Relaxed surfaces of Fe3C (P6322)

Miller indices refer to the conventional cell with roughly a = 4.7 Å, c = 4.3 Å. A slab's termination, or an adsorbate's site, needn't be the most stable one. Unless it was free, the lattice is the bulk crystal's, which may come from another functional.

A (10-11) slab (16 C and 48 Fe atoms, net moment 115.7 μB), relaxed in r2SCAN:
64
Lattice="4.664 0 0 0 11.8286 0 0 0 25.9419" pbc="T T F"
Fe 1.088 0.196 7.199
Fe 0.675 2.455 7.918
Fe 2.916 8.247 7.986
C 2.393 3.278 8.097
C 0.005 9.066 8.087
Fe 3.922 10.785 8.092
Fe 1.582 4.99 8.221
Fe 3.1 1.568 8.499
C 4.579 5.749 8.629
C 2.334 11.641 8.601
Fe 0.692 7.45 8.699
Fe 1.513 9.929 8.923
Fe 3.869 4.053 8.987
Fe 0.753 0.58 9.516
Fe 3.071 6.455 9.521
Fe 1.577 3.175 10.031
Fe 3.912 9.121 10.032
Fe 0.76 5.551 10.544
Fe 3.087 11.456 10.471
Fe 4.012 2.282 10.811
Fe 1.689 8.204 10.838
C 4.65 0.499 11.264
C 2.324 6.422 11.292
Fe 0.947 10.679 11.529
Fe 3.268 4.764 11.551
C 2.449 3.028 11.722
C 0.123 8.951 11.726
Fe 1.594 1.314 12.028
Fe 3.933 7.232 12.016
Fe 0.858 3.866 12.469
Fe 3.195 9.782 12.475
Fe 3.769 0.392 12.957
Fe 1.437 6.317 12.985
Fe 3.19 2.843 13.473
Fe 0.863 8.756 13.467
Fe 3.926 5.395 13.913
Fe 1.601 11.306 13.926
C 0.117 3.681 14.22
C 2.455 9.587 14.216
Fe 0.936 1.945 14.391
Fe 3.279 7.859 14.413
C 4.656 0.287 14.65
C 2.318 6.211 14.678
Fe 1.68 4.427 15.131
Fe 4.021 10.334 15.104
Fe 3.092 1.158 15.398
Fe 0.755 7.081 15.471
Fe 3.909 3.534 15.911
Fe 1.58 9.417 15.91
Fe 0.739 0.254 16.421
Fe 3.085 6.129 16.426
Fe 1.537 2.656 16.955
Fe 3.845 8.609 17.019
Fe 3.024 11.088 17.243
C 2.247 0.96 17.313
C 0.002 6.897 17.34
Fe 0.768 5.141 17.443
Fe 3.914 1.719 17.721
C 0.061 3.431 17.844
Fe 1.59 7.752 17.85
C 2.337 9.472 17.855
Fe 3.007 4.254 18.024
Fe 0.584 10.291 17.956
Fe 3.42 6.513 18.743

A (10-11) slab (8 C and 24 Fe atoms, net moment 57.6 μB), relaxed in r2SCAN with the first 14 atoms held:
32
Lattice="4.664 0 0 2.332 5.9143 0 0 0 25.4005" pbc="T T F"
Fe 5.402 5.607 10.562
Fe 3.926 2.283 10.954
C 4.664 0.528 11.25
Fe 3.188 4.734 11.496
C 2.332 3.025 11.742
Fe 1.594 1.27 12.037
Fe 5.402 3.861 12.43
Fe 3.808 0.397 12.971
Fe 3.07 2.848 13.512
Fe 3.926 5.439 13.905
C 4.664 3.684 14.2
Fe 0.856 1.975 14.446
C 4.664 0.267 14.692
Fe 6.258 4.426 14.988
Fe 1.187 0.128 7.226
Fe 5.378 2.422 7.827
C 2.42 3.231 8.136
Fe 6.315 4.922 8.199
Fe 3.145 1.544 8.527
C 4.693 5.716 8.701
Fe 3.923 4 9.029
Fe 0.764 0.64 9.517
Fe 1.528 3.116 10.02
Fe 3.053 1.112 15.395
Fe 3.807 3.549 15.897
Fe 0.683 0.213 16.472
Fe 1.46 2.656 16.913
Fe 5.303 5.138 17.242
C 2.197 0.949 17.294
Fe 3.84 1.751 17.686
C 4.647 3.479 17.816
Fe 2.88 4.28 17.953

A (11-21) slab (24 C and 72 Fe atoms, net moment 173.6 μB), relaxed in r2SCAN:
96
Lattice="8.0782 0 0 0 9.8189 0 0 0 26.4527" pbc="T T F"
C 5.416 8.839 7.141
C 2.618 6.95 7.849
Fe 5.404 0.673 7.903
C 6.677 2.098 7.87
Fe 7.911 0.681 8.117
Fe 3.834 5.528 8.107
Fe 1.318 5.555 8.072
Fe 6.987 5.705 8.109
Fe 3.027 0.693 8.179
Fe 4.017 8.223 8.178
Fe 6.718 8.216 8.224
Fe 2.678 3.37 8.266
Fe 5.315 3.292 8.378
Fe 8.048 3.373 8.443
Fe 1.284 8.181 8.377
C 1.382 0.141 9.034
C 5.424 5.083 9.03
Fe 1.36 1.876 9.895
Fe 4.069 1.899 9.937
Fe 5.323 6.798 9.945
Fe 6.746 1.889 9.96
Fe 0.007 6.763 9.967
Fe 2.725 6.872 9.98
C 6.691 8.116 10.147
C 2.696 3.198 10.217
Fe 5.226 9.417 10.151
Fe 1.31 4.527 10.278
Fe 6.786 4.529 10.305
Fe 2.72 9.369 10.329
Fe 4.061 4.531 10.398
Fe 0.002 9.427 10.371
C 5.394 1.256 11.153
C 1.37 6.202 11.21
Fe 0.026 2.888 11.865
Fe 5.348 2.971 12.047
Fe 4.02 7.795 11.985
Fe 2.787 2.971 12.109
Fe 1.224 7.897 12.11
Fe 6.752 7.929 12.055
C 6.768 4.261 12.201
C 2.677 9.171 12.228
Fe 6.798 0.634 12.312
Fe 2.793 5.607 12.342
Fe 1.275 0.654 12.351
Fe 4.054 0.691 12.406
Fe 5.349 5.574 12.36
Fe 0.039 5.589 12.456
C 1.333 2.366 13.206
C 5.372 7.288 13.247
Fe 4.078 4.066 13.997
Fe 0.015 8.963 14.047
Fe 6.832 4.047 14.111
Fe 1.31 4.08 14.092
Fe 2.759 9.021 14.141
Fe 5.314 9.001 14.102
C 6.716 0.484 14.224
Fe 5.263 1.758 14.342
C 2.729 5.393 14.252
Fe 6.826 6.683 14.343
Fe 2.713 1.726 14.398
Fe 1.309 6.684 14.406
Fe 8.059 1.86 14.468
Fe 4.065 6.766 14.588
C 5.409 3.453 15.243
C 1.355 8.399 15.3
Fe 4.041 0.228 16.082
Fe 6.759 0.285 16.124
Fe 0.022 5.124 16.055
Fe 2.747 5.125 16.148
Fe 5.349 5.127 16.174
C 6.735 6.457 16.236
Fe 1.187 0.237 16.301
C 2.652 1.539 16.306
Fe 6.764 2.782 16.473
Fe 1.284 2.856 16.507
Fe 4.046 2.892 16.486
Fe 0.03 7.755 16.515
Fe 2.707 7.765 16.493
Fe 5.399 7.779 16.558
C 1.385 4.572 17.423
C 5.421 9.514 17.419
Fe 4.009 6.282 18.01
Fe 5.323 1.473 18.075
Fe 1.276 6.363 18.074
Fe 2.679 1.438 18.229
Fe 6.717 6.285 18.186
Fe 8.056 1.431 18.275
Fe 2.948 3.949 18.344
Fe 7.873 4.127 18.345
Fe 3.872 8.973 18.336
Fe 7.066 8.962 18.274
Fe 5.357 4.099 18.381
Fe 1.365 8.981 18.55
C 6.657 2.704 18.604
C 2.638 7.556 18.583
C 1.377 0.816 19.311

A (10-10) slab (6 C and 18 Fe atoms, net moment 43.9 μB), relaxed in r2SCAN with the first 8 atoms held:
24
Lattice="4.3203 0 0 0 4.664 0 0 0 24.9789" pbc="T T F"
Fe 0 0.856 11.109
Fe 2.16 3.808 11.109
Fe 2.16 1.594 12.388
Fe 0 3.07 12.388
C 1.08 0 12.455
C 3.24 2.332 13.802
Fe 0 0.738 13.87
Fe 2.16 3.926 13.87
Fe 2.369 1.371 7.189
Fe 4.112 3.293 7.189
C 1.08 2.332 8.261
Fe 4.309 0.783 8.386
Fe 2.172 3.881 8.386
C 3.24 0 9.778
Fe 2.137 1.596 9.806
Fe 0.023 3.068 9.806
Fe 2.155 1.449 15.136
Fe 0.005 3.215 15.136
Fe 4.289 0.761 16.485
C 1.08 2.332 16.49
Fe 2.192 3.903 16.485
Fe 2.289 1.537 17.73
Fe 4.191 3.127 17.73
C 3.24 0 17.938

A (0001) slab (12 C and 36 Fe atoms, net moment 85.8 μB), relaxed in r2SCAN:
48
Lattice="4.664 0 0 0 8.0782 0 0 0 27.1008" pbc="T T F"
C 0.054 5.407 7.275
Fe 1.528 0.11 8.211
Fe 3.789 1.261 8.169
Fe 1.672 2.652 8.201
Fe 3.821 4.119 8.17
Fe 1.582 5.243 8.25
Fe 4.034 6.794 8.225
C 4.656 2.689 9.087
C 2.363 6.732 9.113
Fe 0.754 1.283 10.248
Fe 3.064 2.734 10.235
Fe 0.803 4.017 10.315
Fe 3.059 5.311 10.302
Fe 0.776 6.781 10.323
Fe 3.211 8.07 10.308
C 2.327 1.347 11.38
C 4.65 5.383 11.396
Fe 1.613 2.781 12.446
Fe 1.445 0.01 12.454
Fe 3.929 1.288 12.472
Fe 3.803 4.041 12.487
Fe 1.575 5.337 12.467
Fe 3.894 6.8 12.451
C 0.026 2.708 13.549
C 2.306 6.747 13.552
Fe 3.193 0.002 14.614
Fe 0.757 1.298 14.633
Fe 0.887 4.049 14.647
Fe 3.067 5.327 14.628
Fe 3.102 2.761 14.65
Fe 0.719 6.82 14.655
C 2.346 1.344 15.705
C 0.005 5.387 15.721
Fe 3.937 1.272 16.799
Fe 1.556 2.742 16.778
Fe 3.785 4.031 16.793
Fe 1.529 8.056 16.786
Fe 1.578 5.322 16.853
Fe 3.932 6.773 16.866
C 4.633 2.693 17.988
C 2.34 6.728 18.014
Fe 3.174 0.08 18.931
Fe 0.75 1.204 18.851
Fe 2.962 2.755 18.875
Fe 0.804 4.149 18.89
Fe 3.207 5.3 18.932
Fe 0.66 6.691 18.9
C 2.278 1.368 19.826

A (11-22) slab (14 C and 42 Fe atoms, net moment 101.3 μB), relaxed in r2SCAN:
56
Lattice="6.3575 0 0 0 8.0782 0 0 0 24.2299" pbc="T T F"
Fe 1.041 6.848 7.149
Fe 0.83 1.28 7.24
C 2.137 2.625 7.15
C 5.34 1.35 7.299
Fe 0.814 4.032 7.446
Fe 3.505 1.374 7.618
Fe 3.464 3.882 7.762
Fe 3.407 7.029 7.834
Fe 5.497 2.739 8.614
Fe 5.453 0.01 8.652
Fe 5.527 5.376 8.678
C 3.656 5.406 8.849
C 0.408 6.758 8.961
Fe 1.744 0.052 9.173
Fe 1.771 2.72 9.233
Fe 1.761 5.41 9.167
Fe 3.864 1.203 10.16
Fe 3.767 4.035 10.281
Fe 3.826 6.73 10.27
C 5.106 2.674 10.503
C 1.965 1.342 10.554
Fe 0.13 4.039 10.635
Fe 0.055 1.304 10.823
Fe 0.04 6.78 10.847
Fe 2.144 5.254 11.834
Fe 2.189 2.733 11.861
Fe 2.052 8.049 11.903
C 0.248 5.318 12.115
C 3.427 6.68 12.115
Fe 4.802 8.049 12.327
Fe 4.665 2.733 12.369
Fe 4.71 5.254 12.395
Fe 0.442 1.304 13.406
Fe 0.457 6.78 13.383
Fe 0.366 4.039 13.595
C 4.889 1.342 13.676
C 1.748 2.674 13.727
Fe 3.087 4.035 13.948
Fe 3.028 6.73 13.959
Fe 2.989 1.203 14.07
Fe 5.083 2.72 14.997
Fe 5.11 0.052 15.057
Fe 5.093 5.41 15.062
C 0.088 6.758 15.269
C 3.198 5.406 15.38
Fe 1.401 0.01 15.578
Fe 1.357 2.739 15.616
Fe 1.327 5.376 15.552
Fe 3.447 7.029 16.396
Fe 3.39 3.882 16.468
Fe 3.349 1.374 16.611
Fe 6.04 4.032 16.784
C 1.514 1.35 16.931
Fe 6.024 1.28 16.99
C 4.717 2.625 17.079
Fe 5.813 6.848 17.081

A (20-21) slab (24 C and 72 Fe atoms, net moment 174.3 μB), relaxed in r2SCAN:
96
Lattice="4.664 0 0 0 19.076 0 0 0 25.1172" pbc="T T F"
Fe 3.241 2.098 7.335
Fe 1.471 8.988 7.558
Fe 3.928 18.593 7.6
C 2.299 0.455 7.673
C 4.54 9.888 7.713
C 0.115 16.932 7.92
C 2.281 7.324 7.979
Fe 3.514 13.53 7.996
Fe 3.077 16.047 7.988
Fe 1.398 3.728 8.06
Fe 0.57 6.437 8.087
Fe 0.817 1.394 8.316
Fe 3.125 10.874 8.302
Fe 1.594 17.958 8.529
Fe 3.791 8.362 8.56
Fe 0.828 15.443 8.832
Fe 2.997 5.899 8.962
Fe 3.907 3.37 9.209
Fe 1.696 12.926 9.322
Fe 0.749 10.33 9.439
C 0.037 13.803 9.463
Fe 3.078 0.776 9.615
C 2.31 4.287 9.668
Fe 1.422 7.867 9.819
Fe 3.957 17.394 9.807
C 0.008 1.785 10.017
C 2.353 11.276 9.99
Fe 3.159 14.829 10.063
Fe 0.708 5.243 10.162
Fe 1.613 2.705 10.494
Fe 3.959 12.287 10.453
Fe 3.235 9.739 10.695
Fe 0.899 0.267 10.772
Fe 1.737 16.846 10.819
Fe 3.88 7.212 10.878
Fe 0.811 14.27 11.259
Fe 3.03 4.604 11.469
C 2.337 8.233 11.469
C 0.131 17.744 11.491
Fe 1.41 11.643 11.626
Fe 3.902 2.2 11.722
C 2.404 15.25 11.742
C 4.577 5.687 11.85
Fe 0.752 9.266 11.93
Fe 3.196 18.776 11.912
Fe 1.51 6.699 12.296
Fe 4.037 16.158 12.293
Fe 3.2 13.634 12.457
Fe 0.868 4.224 12.66
Fe 1.705 1.701 12.824
Fe 3.842 11.16 12.821
Fe 3.084 8.592 13.187
Fe 0.864 18.158 13.206
C 2.245 12.171 13.268
C 0.072 2.608 13.376
Fe 1.57 15.658 13.395
Fe 3.742 6.215 13.491
C 2.463 0.115 13.626
C 0.005 9.625 13.649
Fe 0.698 13.254 13.648
Fe 3.143 3.589 13.858
Fe 1.548 10.647 14.239
Fe 4.069 1.012 14.298
Fe 3.231 17.592 14.345
Fe 0.903 8.12 14.422
Fe 3.945 15.154 14.623
Fe 1.627 5.572 14.665
Fe 3.04 12.616 14.955
Fe 0.827 3.029 15.054
C 0.021 6.582 15.127
C 2.34 16.074 15.1
Fe 1.625 0.464 15.31
Fe 3.754 9.991 15.298
C 4.642 13.572 15.449
Fe 0.746 17.082 15.503
C 2.369 4.055 15.654
Fe 3.081 7.528 15.679
Fe 4.028 4.932 15.795
Fe 1.575 14.489 15.908
Fe 0.665 11.959 16.155
Fe 3.16 2.415 16.286
Fe 1.459 9.497 16.557
Fe 3.926 18.976 16.588
Fe 0.793 6.985 16.815
Fe 3.149 16.464 16.801
Fe 2.902 11.422 17.03
Fe 0.746 1.811 17.129
Fe 1.182 4.328 17.122
C 4.613 10.535 17.139
Fe 3.73 14.131 17.057
C 2.447 0.927 17.197
C 2.208 7.97 17.404
C 4.631 17.404 17.444
Fe 1.596 18.342 17.517
Fe 3.803 8.871 17.559
Fe 0.909 15.761 17.782
